Relaxed structures: Fm-3m Co2MnSi(111) on P-3m1 MgO2H2(0001)

4 cells of Co2MnSi(111) on 7 of MgO2H2(0001), with [1-10] along [5-4-10]; the film is strained by +4.7% and +4.7% in the plane and −5.2% along its normal. The learned potential PET-MAD placed the film on the substrate, for up to three pairs of terminations. DFT then relaxed up to 6 Å on each side of the interface, with the rest of the substrate held and the rest of the film rigid, and the same atoms of each slab alone.

The interface (32 Co, 56 H, 28 Mg, 16 Mn, 56 O and 16 Si atoms), relaxed in r2SCAN+rVV10:
204
Lattice="-1.5599 8.1053 0 -6.2395 -5.4035 0 0 0 44.8" pbc="T T F"
H -6.228 -1.811 7.179
H -3.109 -1.811 7.179
H -4.668 0.891 7.179
H -1.549 0.891 7.179
H -6.228 3.593 7.179
H -3.109 3.593 7.179
H -1.549 6.295 7.179
O -6.234 -1.805 8.133
O -3.115 -1.805 8.133
O -4.675 0.896 8.133
O -1.555 0.896 8.133
O -6.234 3.598 8.133
O -3.115 3.598 8.133
O -1.555 6.3 8.133
Mg -4.675 -2.706 9.157
Mg -6.235 -0.004 9.157
Mg -3.115 -0.004 9.157
Mg -7.795 2.698 9.157
Mg -4.675 2.698 9.157
Mg -1.555 2.698 9.157
Mg -3.115 5.399 9.157
O -6.233 -3.607 10.203
O -4.673 -0.906 10.203
O -1.553 -0.906 10.203
O -6.233 1.796 10.203
O -3.113 1.796 10.203
O -4.673 4.498 10.203
O -1.553 4.498 10.203
H -6.237 -3.605 11.162
H -4.678 -0.904 11.162
H -1.558 -0.904 11.162
H -6.237 1.798 11.162
H -3.118 1.798 11.162
H -4.678 4.5 11.162
H -1.558 4.5 11.162
H -6.239 -1.801 11.783
H -3.12 -1.801 11.783
H -4.68 0.901 11.783
H -1.56 0.901 11.783
H -6.239 3.602 11.783
H -3.12 3.602 11.783
H -1.56 6.304 11.783
O -6.239 -1.801 12.748
O -3.12 -1.801 12.748
O -4.68 0.901 12.748
O -1.56 0.901 12.748
O -6.239 3.602 12.748
O -3.12 3.602 12.748
O -1.56 6.304 12.748
Mg -4.68 -2.702 13.786
Mg -6.239 0 13.786
Mg -3.12 0 13.786
Mg 0 0 13.786
Mg -4.68 2.702 13.786
Mg -1.56 2.702 13.786
Mg -3.12 5.404 13.786
O -6.239 -3.602 14.824
O -4.68 -0.901 14.824
O -1.56 -0.901 14.824
O -6.239 1.801 14.824
O -3.12 1.801 14.824
O -4.68 4.503 14.824
O -1.56 4.503 14.824
H -6.239 -3.602 15.789
H -4.68 -0.901 15.789
H -1.56 -0.901 15.789
H -6.239 1.801 15.789
H -3.12 1.801 15.789
H -4.68 4.503 15.789
H -1.56 4.503 15.789
H -6.239 -1.801 16.357
H -3.12 -1.801 16.357
H -4.68 0.901 16.357
H -1.56 0.901 16.357
H -6.239 3.602 16.357
H -3.12 3.602 16.357
H -1.56 6.304 16.357
O -6.239 -1.801 17.322
O -3.12 -1.801 17.322
O -4.68 0.901 17.322
O -1.56 0.901 17.322
O -6.239 3.602 17.322
O -3.12 3.602 17.322
O -1.56 6.304 17.322
Mg -4.68 -2.702 18.36
Mg -6.239 0 18.36
Mg -3.12 0 18.36
Mg 0 0 18.36
Mg -4.68 2.702 18.36
Mg -1.56 2.702 18.36
Mg -3.12 5.404 18.36
O -6.239 -3.602 19.397
O -4.68 -0.901 19.397
O -1.56 -0.901 19.397
O -6.239 1.801 19.397
O -3.12 1.801 19.397
O -4.68 4.503 19.397
O -1.56 4.503 19.397
H -6.233 -3.543 20.357
H -4.613 -0.857 20.355
H -1.544 -0.913 20.358
H -6.288 1.814 20.357
H -3.12 1.78 20.358
H -1.558 4.45 20.357
H -4.694 4.487 20.358
H -1.516 0.891 20.92
H -3.135 -1.817 20.961
H -6.157 -1.676 21.012
H -4.768 0.932 21.015
H -6.243 3.572 20.967
H -3.111 3.634 20.962
H -1.521 6.215 21.023
O -3.131 -1.791 21.922
O -1.541 0.903 21.881
O -6.221 3.588 21.927
O -3.096 3.629 21.923
O -6.215 -1.764 21.968
O -4.695 0.906 21.973
O -1.534 6.287 21.981
Mg -3.078 0.002 22.944
Mg -1.566 2.689 22.931
Mg -6.231 -5.373 22.968
Mg -4.66 -2.7 22.975
Mg -6.227 0.011 23.043
Mg -4.669 2.719 22.992
Mg -3.118 5.404 22.989
O -3.116 1.8 23.945
O -6.235 -3.568 23.952
O -1.536 -0.903 23.955
O -4.672 4.514 23.966
O -4.664 -0.858 24.169
O -6.239 1.793 24.163
O -1.51 4.5 24.173
H -4.463 -0.125 24.817
H -1.005 3.921 24.813
H -6.155 -3.443 24.92
H -1.557 -0.986 24.925
H -6.95 1.66 24.858
H -3.145 1.829 24.918
H -4.656 4.514 24.942
Mn -4.776 -1.591 26.258
Mn -5.491 2.047 26.268
Mn -1.987 5.016 26.266
Mn -1.393 0.921 26.419
Co -3.747 0.502 27.193
Co -0.692 3.138 27.209
Co -4.576 4.528 27.166
Co -1.501 7.232 27.221
Si -6.141 0.019 27.949
Si -5.389 -4.042 27.965
Si -2.226 -1.303 27.995
Si -2.992 2.707 27.993
Co -4.563 -1.773 28.677
Co -5.344 2.285 28.684
Co -2.236 4.979 28.691
Co -1.447 0.927 28.793
Mn -4.569 4.532 29.529
Mn -3.793 0.477 29.55
Mn -0.666 3.186 29.558
Mn -1.441 7.228 29.563
Co -5.34 -4.019 30.3
Co -2.23 -1.329 30.312
Co -6.125 0.029 30.292
Co -3.014 2.737 30.31
Si -4.565 -1.773 31.084
Si -1.446 0.933 31.117
Si -5.346 2.286 31.085
Si -2.229 4.982 31.087
Co -3.784 0.486 31.933
Co -0.664 3.187 31.933
Co -4.564 4.538 31.933
Co -1.444 7.24 31.933
Mn -5.344 -4.017 32.696
Mn -2.224 -1.316 32.696
Mn -6.124 0.035 32.696
Mn -3.004 2.737 32.696
Co -4.564 -1.766 33.458
Co -1.444 0.936 33.458
Co -5.344 2.287 33.458
Co -2.224 4.988 33.458
Si -3.784 0.486 34.221
Si -0.664 3.187 34.221
Si -4.564 4.538 34.221
Si -1.444 7.24 34.221
Co -5.344 -4.017 34.983
Co -2.224 -1.316 34.983
Co -6.124 0.035 34.983
Co -3.004 2.737 34.983
Mn -4.564 -1.766 35.746
Mn -1.444 0.936 35.746
Mn -5.344 2.287 35.746
Mn -2.224 4.988 35.746
Co -3.784 0.486 36.509
Co -0.664 3.187 36.509
Co -4.564 4.538 36.509
Co -1.444 7.24 36.509
Si -5.344 -4.017 37.271
Si -2.224 -1.316 37.271
Si -6.124 0.035 37.271
Si -3.004 2.737 37.271
Co -4.564 -1.766 38.034
Co -1.444 0.936 38.034
Co -5.344 2.287 38.034
Co -2.224 4.988 38.034

The strained slab of Fm-3m Co2MnSi(111) alone (32 Co, 16 Mn and 16 Si atoms), relaxed in r2SCAN+rVV10:
64
Lattice="-1.5599 8.1053 0 -6.2395 -5.4035 0 0 0 25.6" pbc="T T F"
Mn -4.362 -1.637 6.795
Mn -1.242 1.065 6.795
Mn -5.142 2.416 6.795
Mn -2.022 5.118 6.795
Co -6.702 -2.087 7.669
Co -3.582 0.615 7.669
Co -7.482 1.966 7.669
Co -4.362 4.667 7.669
Si -5.142 -3.891 8.461
Si -2.023 -1.189 8.461
Si -5.922 0.161 8.461
Si -2.803 2.863 8.461
Co -4.362 -1.641 9.211
Co -1.243 1.061 9.211
Co -5.142 2.412 9.211
Co -2.023 5.114 9.211
Mn -6.703 -2.092 10.035
Mn -3.583 0.61 10.035
Mn -7.483 1.961 10.035
Mn -4.363 4.662 10.035
Co -5.143 -3.892 10.791
Co -2.023 -1.19 10.791
Co -5.923 0.161 10.791
Co -2.803 2.863 10.791
Si -4.363 -1.64 11.586
Si -1.243 1.062 11.586
Si -5.143 2.413 11.586
Si -2.023 5.115 11.586
Co -6.701 -2.087 12.419
Co -3.582 0.615 12.419
Co -7.481 1.965 12.419
Co -4.362 4.667 12.419
Mn -5.141 -3.888 13.181
Mn -2.022 -1.187 13.181
Mn -5.921 0.164 13.181
Mn -2.802 2.866 13.181
Co -4.362 -1.637 13.944
Co -1.242 1.065 13.944
Co -5.141 2.416 13.944
Co -2.022 5.118 13.944
Si -6.701 -2.087 14.706
Si -3.582 0.615 14.706
Si -7.481 1.965 14.706
Si -4.362 4.667 14.706
Co -5.141 -3.888 15.469
Co -2.022 -1.187 15.469
Co -5.921 0.164 15.469
Co -2.802 2.866 15.469
Mn -4.362 -1.637 16.232
Mn -1.242 1.065 16.232
Mn -5.141 2.416 16.232
Mn -2.022 5.118 16.232
Co -6.701 -2.087 16.994
Co -3.582 0.615 16.994
Co -7.481 1.965 16.994
Co -4.362 4.667 16.994
Si -5.141 -3.888 17.757
Si -2.022 -1.187 17.757
Si -5.921 0.164 17.757
Si -2.802 2.866 17.757
Co -4.362 -1.637 18.519
Co -1.242 1.065 18.519
Co -5.141 2.416 18.519
Co -2.022 5.118 18.519

The interface (32 Co, 56 H, 28 Mg, 16 Mn, 56 O and 16 Si atoms), relaxed in r2SCAN+rVV10:
204
Lattice="-1.5599 8.1053 0 -6.2395 -5.4035 0 0 0 44.8" pbc="T T F"
H -6.228 -1.811 7.158
H -3.109 -1.811 7.158
H -4.668 0.891 7.158
H -1.549 0.891 7.158
H -6.228 3.593 7.158
H -3.109 3.593 7.158
H -1.549 6.295 7.158
O -6.234 -1.805 8.113
O -3.115 -1.805 8.113
O -4.675 0.896 8.113
O -1.555 0.896 8.113
O -6.234 3.598 8.113
O -3.115 3.598 8.113
O -1.555 6.3 8.113
Mg -4.675 -2.706 9.136
Mg -6.235 -0.004 9.136
Mg -3.115 -0.004 9.136
Mg -7.795 2.698 9.136
Mg -4.675 2.698 9.136
Mg -1.555 2.698 9.136
Mg -3.115 5.399 9.136
O -6.233 -3.607 10.182
O -4.673 -0.906 10.182
O -1.553 -0.906 10.182
O -6.233 1.796 10.182
O -3.113 1.796 10.182
O -4.673 4.498 10.182
O -1.553 4.498 10.182
H -6.237 -3.605 11.142
H -4.678 -0.904 11.142
H -1.558 -0.904 11.142
H -6.237 1.798 11.142
H -3.118 1.798 11.142
H -4.678 4.5 11.142
H -1.558 4.5 11.142
H -6.239 -1.801 11.763
H -3.12 -1.801 11.763
H -4.68 0.901 11.763
H -1.56 0.901 11.763
H -6.239 3.602 11.763
H -3.12 3.602 11.763
H -1.56 6.304 11.763
O -6.239 -1.801 12.727
O -3.12 -1.801 12.727
O -4.68 0.901 12.727
O -1.56 0.901 12.727
O -6.239 3.602 12.727
O -3.12 3.602 12.727
O -1.56 6.304 12.727
Mg -4.68 -2.702 13.765
Mg -6.239 0 13.765
Mg -3.12 0 13.765
Mg 0 0 13.765
Mg -4.68 2.702 13.765
Mg -1.56 2.702 13.765
Mg -3.12 5.404 13.765
O -6.239 -3.602 14.803
O -4.68 -0.901 14.803
O -1.56 -0.901 14.803
O -6.239 1.801 14.803
O -3.12 1.801 14.803
O -4.68 4.503 14.803
O -1.56 4.503 14.803
H -6.239 -3.602 15.768
H -4.68 -0.901 15.768
H -1.56 -0.901 15.768
H -6.239 1.801 15.768
H -3.12 1.801 15.768
H -4.68 4.503 15.768
H -1.56 4.503 15.768
H -6.239 -1.801 16.336
H -3.12 -1.801 16.336
H -4.68 0.901 16.336
H -1.56 0.901 16.336
H -6.239 3.602 16.336
H -3.12 3.602 16.336
H -1.56 6.304 16.336
O -6.239 -1.801 17.301
O -3.12 -1.801 17.301
O -4.68 0.901 17.301
O -1.56 0.901 17.301
O -6.239 3.602 17.301
O -3.12 3.602 17.301
O -1.56 6.304 17.301
Mg -4.68 -2.702 18.339
Mg -6.239 0 18.339
Mg -3.12 0 18.339
Mg 0 0 18.339
Mg -4.68 2.702 18.339
Mg -1.56 2.702 18.339
Mg -3.12 5.404 18.339
O -6.239 -3.602 19.377
O -4.68 -0.901 19.377
O -1.56 -0.901 19.377
O -6.239 1.801 19.377
O -3.12 1.801 19.377
O -4.68 4.503 19.377
O -1.56 4.503 19.377
H -6.278 -3.634 20.336
H -4.673 -0.984 20.333
H -1.5 -0.85 20.333
H -6.195 1.79 20.336
H -3.2 1.835 20.333
H -4.686 4.543 20.336
H -1.556 4.51 20.337
H -6.243 3.608 20.89
H -6.241 -1.793 20.954
H -3.024 -1.696 20.993
H -4.639 0.758 20.993
H -1.706 0.936 20.995
H -3.102 3.598 20.951
H -1.572 6.307 20.952
O -6.229 -1.784 21.914
O -3.102 -1.771 21.949
O -4.666 0.871 21.948
O -1.594 0.904 21.95
O -6.241 3.604 21.851
O -3.112 3.586 21.912
O -1.581 6.307 21.913
Mg -4.703 -2.717 22.92
Mg -7.774 2.692 22.918
Mg -4.684 2.731 22.915
Mg -6.253 -0.007 22.979
Mg -3.122 0.002 23.021
Mg -1.563 2.718 22.98
Mg -3.107 5.398 22.977
O -6.257 -3.639 23.929
O -6.199 1.807 23.926
O -4.704 4.537 23.926
O -1.562 4.505 23.963
O -4.657 -0.922 24.139
O -1.554 -0.866 24.14
O -3.153 1.794 24.136
H -6.378 -3.744 24.899
H -4.19 -1.403 24.867
H -1.371 -0.214 24.862
H -3.804 1.631 24.864
H -6.048 1.761 24.896
H -1.562 4.508 24.943
H -4.735 4.69 24.896
Co -5.478 -0.436 26.105
Co -2.327 2.269 26.106
Co -3.124 6.294 26.103
Co -6.243 3.611 26.185
Mn -6.237 -2.674 26.947
Mn -3.123 0.009 26.912
Mn -7.043 1.352 26.945
Mn -3.889 4.046 26.946
Co -3.89 -2.255 27.57
Co -0.778 0.477 27.57
Co -4.701 1.805 27.571
Co -1.563 4.512 27.581
Si -5.456 -0.437 28.402
Si -2.345 2.257 28.402
Si -6.242 3.614 28.439
Si -3.126 6.321 28.402
Co -6.239 -2.684 29.28
Co -3.121 0.016 29.264
Co -7.023 1.368 29.279
Co -3.9 4.065 29.279
Mn -3.899 -2.234 29.975
Mn -0.783 0.467 29.975
Mn -4.68 1.815 29.975
Mn -1.561 4.519 29.979
Co -5.463 -0.436 30.751
Co -2.341 2.265 30.751
Co -6.242 3.616 30.76
Co -3.122 6.317 30.751
Si -6.241 -2.686 31.608
Si -3.121 0.015 31.608
Si -7.021 1.366 31.608
Si -3.901 4.068 31.608
Co -3.901 -2.236 32.37
Co -0.781 0.466 32.37
Co -4.681 1.817 32.37
Co -1.561 4.518 32.37
Mn -5.461 -0.435 33.133
Mn -2.341 2.267 33.133
Mn -6.241 3.618 33.133
Mn -3.121 6.319 33.133
Co -6.241 -2.686 33.896
Co -3.121 0.015 33.896
Co -7.021 1.366 33.896
Co -3.901 4.068 33.896
Si -3.901 -2.236 34.658
Si -0.781 0.466 34.658
Si -4.681 1.817 34.658
Si -1.561 4.518 34.658
Co -5.461 -0.435 35.421
Co -2.341 2.267 35.421
Co -6.241 3.618 35.421
Co -3.121 6.319 35.421
Mn -6.241 -2.686 36.183
Mn -3.121 0.015 36.183
Mn -7.021 1.366 36.183
Mn -3.901 4.068 36.183
Co -3.901 -2.236 36.946
Co -0.781 0.466 36.946
Co -4.681 1.817 36.946
Co -1.561 4.518 36.946
Si -5.461 -0.435 37.708
Si -2.341 2.267 37.708
Si -6.241 3.618 37.708
Si -3.121 6.319 37.708

The strained slab of Fm-3m Co2MnSi(111) alone (32 Co, 16 Mn and 16 Si atoms), relaxed in r2SCAN+rVV10:
64
Lattice="-1.5599 8.1053 0 -6.2395 -5.4035 0 0 0 25.6" pbc="T T F"
Co -5.468 -0.44 7.006
Co -2.348 2.262 7.006
Co -6.248 3.613 7.006
Co -3.128 6.314 7.006
Mn -6.248 -2.691 7.716
Mn -3.128 0.01 7.716
Mn -7.028 1.361 7.716
Mn -3.908 4.063 7.716
Co -3.908 -2.241 8.37
Co -0.789 0.461 8.37
Co -4.688 1.812 8.37
Co -1.569 4.513 8.37
Si -5.467 -0.436 9.254
Si -2.347 2.266 9.254
Si -6.247 3.616 9.254
Si -3.127 6.318 9.254
Co -6.245 -2.684 10.077
Co -3.126 0.018 10.077
Co -7.025 1.369 10.077
Co -3.906 4.07 10.077
Mn -3.905 -2.233 10.779
Mn -0.786 0.469 10.779
Mn -4.685 1.82 10.779
Mn -1.565 4.521 10.779
Co -5.466 -0.435 11.57
Co -2.347 2.266 11.57
Co -6.246 3.617 11.57
Co -3.127 6.319 11.57
Si -6.246 -2.686 12.419
Si -3.126 0.016 12.419
Si -7.026 1.367 12.419
Si -3.906 4.068 12.419
Co -3.906 -2.236 13.181
Co -0.786 0.466 13.181
Co -4.686 1.817 13.181
Co -1.566 4.519 13.181
Mn -5.466 -0.435 13.944
Mn -2.346 2.267 13.944
Mn -6.246 3.618 13.944
Mn -3.126 6.32 13.944
Co -6.246 -2.686 14.706
Co -3.126 0.016 14.706
Co -7.026 1.367 14.706
Co -3.906 4.068 14.706
Si -3.906 -2.236 15.469
Si -0.786 0.466 15.469
Si -4.686 1.817 15.469
Si -1.566 4.519 15.469
Co -5.466 -0.435 16.232
Co -2.346 2.267 16.232
Co -6.246 3.618 16.232
Co -3.126 6.32 16.232
Mn -6.246 -2.686 16.994
Mn -3.126 0.016 16.994
Mn -7.026 1.367 16.994
Mn -3.906 4.068 16.994
Co -3.906 -2.236 17.757
Co -0.786 0.466 17.757
Co -4.686 1.817 17.757
Co -1.566 4.519 17.757
Si -5.466 -0.435 18.519
Si -2.346 2.267 18.519
Si -6.246 3.618 18.519
Si -3.126 6.32 18.519

The interface (32 Co, 56 H, 28 Mg, 16 Mn, 56 O and 16 Si atoms), relaxed in r2SCAN+rVV10:
204
Lattice="-1.5599 8.1053 0 -6.2395 -5.4035 0 0 0 44.8" pbc="T T F"
H -6.228 -1.811 6.711
H -3.109 -1.811 6.711
H -4.668 0.891 6.711
H -1.549 0.891 6.711
H -6.228 3.593 6.711
H -3.109 3.593 6.711
H -1.549 6.295 6.711
O -6.234 -1.805 7.666
O -3.115 -1.805 7.666
O -4.675 0.896 7.666
O -1.555 0.896 7.666
O -6.234 3.598 7.666
O -3.115 3.598 7.666
O -1.555 6.3 7.666
Mg -4.675 -2.706 8.69
Mg -6.235 -0.004 8.69
Mg -3.115 -0.004 8.69
Mg -7.795 2.698 8.69
Mg -4.675 2.698 8.69
Mg -1.555 2.698 8.69
Mg -3.115 5.399 8.69
O -6.233 -3.607 9.736
O -4.673 -0.906 9.736
O -1.553 -0.906 9.736
O -6.233 1.796 9.736
O -3.113 1.796 9.736
O -4.673 4.498 9.736
O -1.553 4.498 9.736
H -6.237 -3.605 10.695
H -4.678 -0.904 10.695
H -1.558 -0.904 10.695
H -6.237 1.798 10.695
H -3.118 1.798 10.695
H -4.678 4.5 10.695
H -1.558 4.5 10.695
H -6.239 -1.801 11.316
H -3.12 -1.801 11.316
H -4.68 0.901 11.316
H -1.56 0.901 11.316
H -6.239 3.602 11.316
H -3.12 3.602 11.316
H -1.56 6.304 11.316
O -6.239 -1.801 12.281
O -3.12 -1.801 12.281
O -4.68 0.901 12.281
O -1.56 0.901 12.281
O -6.239 3.602 12.281
O -3.12 3.602 12.281
O -1.56 6.304 12.281
Mg -4.68 -2.702 13.319
Mg -6.239 0 13.319
Mg -3.12 0 13.319
Mg 0 0 13.319
Mg -4.68 2.702 13.319
Mg -1.56 2.702 13.319
Mg -3.12 5.404 13.319
O -6.239 -3.602 14.356
O -4.68 -0.901 14.356
O -1.56 -0.901 14.356
O -6.239 1.801 14.356
O -3.12 1.801 14.356
O -4.68 4.503 14.356
O -1.56 4.503 14.356
H -6.239 -3.602 15.321
H -4.68 -0.901 15.321
H -1.56 -0.901 15.321
H -6.239 1.801 15.321
H -3.12 1.801 15.321
H -4.68 4.503 15.321
H -1.56 4.503 15.321
H -6.239 -1.801 15.89
H -3.12 -1.801 15.89
H -4.68 0.901 15.89
H -1.56 0.901 15.89
H -6.239 3.602 15.89
H -3.12 3.602 15.89
H -1.56 6.304 15.89
O -6.239 -1.801 16.854
O -3.12 -1.801 16.854
O -4.68 0.901 16.854
O -1.56 0.901 16.854
O -6.239 3.602 16.854
O -3.12 3.602 16.854
O -1.56 6.304 16.854
Mg -4.68 -2.702 17.892
Mg -6.239 0 17.892
Mg -3.12 0 17.892
Mg 0 0 17.892
Mg -4.68 2.702 17.892
Mg -1.56 2.702 17.892
Mg -3.12 5.404 17.892
O -6.239 -3.602 18.93
O -4.68 -0.901 18.93
O -1.56 -0.901 18.93
O -6.239 1.801 18.93
O -3.12 1.801 18.93
O -4.68 4.503 18.93
O -1.56 4.503 18.93
H -6.306 -3.637 19.888
H -4.672 -0.936 19.89
H -1.52 -0.903 19.89
H -6.197 1.824 19.89
H -3.159 1.859 19.889
H -4.69 4.51 19.891
H -1.51 4.513 19.89
H -6.221 -1.837 20.525
H -3.078 -1.771 20.533
H -4.652 0.834 20.505
H -1.659 0.895 20.518
H -6.275 3.662 20.471
H -3.075 3.694 20.502
H -1.504 6.306 20.524
O -6.241 3.628 21.431
O -6.234 -1.796 21.485
O -3.107 -1.784 21.493
O -4.663 0.9 21.464
O -1.568 0.911 21.474
O -3.106 3.636 21.461
O -1.536 6.311 21.485
Mg -4.667 2.721 22.432
Mg -6.231 -5.39 22.479
Mg -4.678 -2.689 22.515
Mg -6.22 0.009 22.537
Mg -1.561 2.718 22.523
Mg -3.108 5.42 22.544
Mg -3.11 0.012 22.559
O -6.242 -3.605 23.545
O -6.222 1.839 23.53
O -3.137 1.835 23.535
O -4.691 4.492 23.533
O -4.671 -0.896 23.556
O -1.528 -0.881 23.555
O -1.547 4.517 23.555
H -5.914 2.083 24.406
H -6.364 -3.855 24.463
H -1.399 -0.98 24.502
H -4.69 -0.871 24.515
H -3.151 1.966 24.485
H -4.913 4.529 24.467
H -1.49 4.51 24.511
Si -5.89 -2.534 26.561
Si -2.78 0.138 26.562
Si -6.705 1.474 26.566
Si -3.54 4.205 26.564
Co -5.119 -0.313 27.187
Co -1.998 2.392 27.173
Co -5.899 3.74 27.169
Co -2.78 6.442 27.191
Mn -3.56 -2.118 27.767
Mn -0.438 0.591 27.766
Mn -4.341 1.94 27.764
Mn -1.219 4.637 27.773
Co -5.898 -2.565 28.773
Co -2.779 0.136 28.772
Co -6.678 1.487 28.775
Co -3.559 4.189 28.773
Si -5.115 -0.309 29.512
Si -1.997 2.392 29.507
Si -5.896 3.742 29.505
Si -2.778 6.446 29.513
Co -3.557 -2.113 30.288
Co -0.437 0.591 30.287
Co -4.336 1.941 30.286
Co -1.217 4.642 30.288
Mn -5.895 -2.56 31.089
Mn -2.776 0.143 31.089
Mn -6.674 1.494 31.09
Mn -3.555 4.196 31.09
Co -5.113 -0.302 31.893
Co -1.994 2.399 31.893
Co -5.893 3.75 31.893
Co -2.774 6.452 31.893
Si -3.553 -2.104 32.655
Si -0.434 0.598 32.655
Si -4.333 1.949 32.655
Si -1.214 4.651 32.655
Co -5.893 -2.554 33.418
Co -2.774 0.148 33.418
Co -6.673 1.499 33.418
Co -3.554 4.2 33.418
Mn -5.113 -0.302 34.18
Mn -1.994 2.399 34.18
Mn -5.893 3.75 34.18
Mn -2.774 6.452 34.18
Co -3.553 -2.104 34.943
Co -0.434 0.598 34.943
Co -4.333 1.949 34.943
Co -1.214 4.651 34.943
Si -5.893 -2.554 35.706
Si -2.774 0.148 35.706
Si -6.673 1.499 35.706
Si -3.554 4.2 35.706
Co -5.113 -0.302 36.468
Co -1.994 2.399 36.468
Co -5.893 3.75 36.468
Co -2.774 6.452 36.468
Mn -3.553 -2.104 37.231
Mn -0.434 0.598 37.231
Mn -4.333 1.949 37.231
Mn -1.214 4.651 37.231
Co -5.893 -2.554 37.993
Co -2.774 0.148 37.993
Co -6.673 1.499 37.993
Co -3.554 4.2 37.993

The strained slab of Fm-3m Co2MnSi(111) alone (32 Co, 16 Mn and 16 Si atoms), relaxed in r2SCAN+rVV10:
64
Lattice="-1.5599 8.1053 0 -6.2395 -5.4035 0 0 0 25.6" pbc="T T F"
Si -5.736 -2.434 7.084
Si -2.616 0.268 7.084
Si -6.516 1.619 7.084
Si -3.396 4.321 7.084
Co -4.958 -0.188 7.692
Co -1.838 2.514 7.692
Co -5.738 3.865 7.692
Co -2.618 6.567 7.692
Mn -3.397 -1.984 8.305
Mn -0.277 0.718 8.305
Mn -4.177 2.069 8.304
Mn -1.057 4.77 8.305
Co -5.737 -2.438 9.298
Co -2.618 0.264 9.298
Co -6.517 1.615 9.298
Co -3.398 4.317 9.298
Si -4.954 -0.176 10.033
Si -1.835 2.526 10.034
Si -5.734 3.877 10.033
Si -2.615 6.578 10.034
Co -3.396 -1.981 10.813
Co -0.276 0.721 10.813
Co -4.176 2.072 10.813
Co -1.056 4.773 10.813
Mn -5.734 -2.426 11.617
Mn -2.614 0.276 11.617
Mn -6.514 1.626 11.617
Mn -3.394 4.328 11.617
Co -4.953 -0.172 12.419
Co -1.833 2.53 12.419
Co -5.733 3.88 12.419
Co -2.613 6.582 12.419
Si -3.393 -1.973 13.181
Si -0.273 0.728 13.181
Si -4.173 2.079 13.181
Si -1.053 4.781 13.181
Co -5.733 -2.424 13.944
Co -2.613 0.278 13.944
Co -6.513 1.629 13.944
Co -3.393 4.331 13.944
Mn -4.953 -0.172 14.706
Mn -1.833 2.53 14.706
Mn -5.733 3.88 14.706
Mn -2.613 6.582 14.706
Co -3.393 -1.973 15.469
Co -0.273 0.728 15.469
Co -4.173 2.079 15.469
Co -1.053 4.781 15.469
Si -5.733 -2.424 16.232
Si -2.613 0.278 16.232
Si -6.513 1.629 16.232
Si -3.393 4.331 16.232
Co -4.953 -0.172 16.994
Co -1.833 2.53 16.994
Co -5.733 3.88 16.994
Co -2.613 6.582 16.994
Mn -3.393 -1.973 17.757
Mn -0.273 0.728 17.757
Mn -4.173 2.079 17.757
Mn -1.053 4.781 17.757
Co -5.733 -2.424 18.519
Co -2.613 0.278 18.519
Co -6.513 1.629 18.519
Co -3.393 4.331 18.519
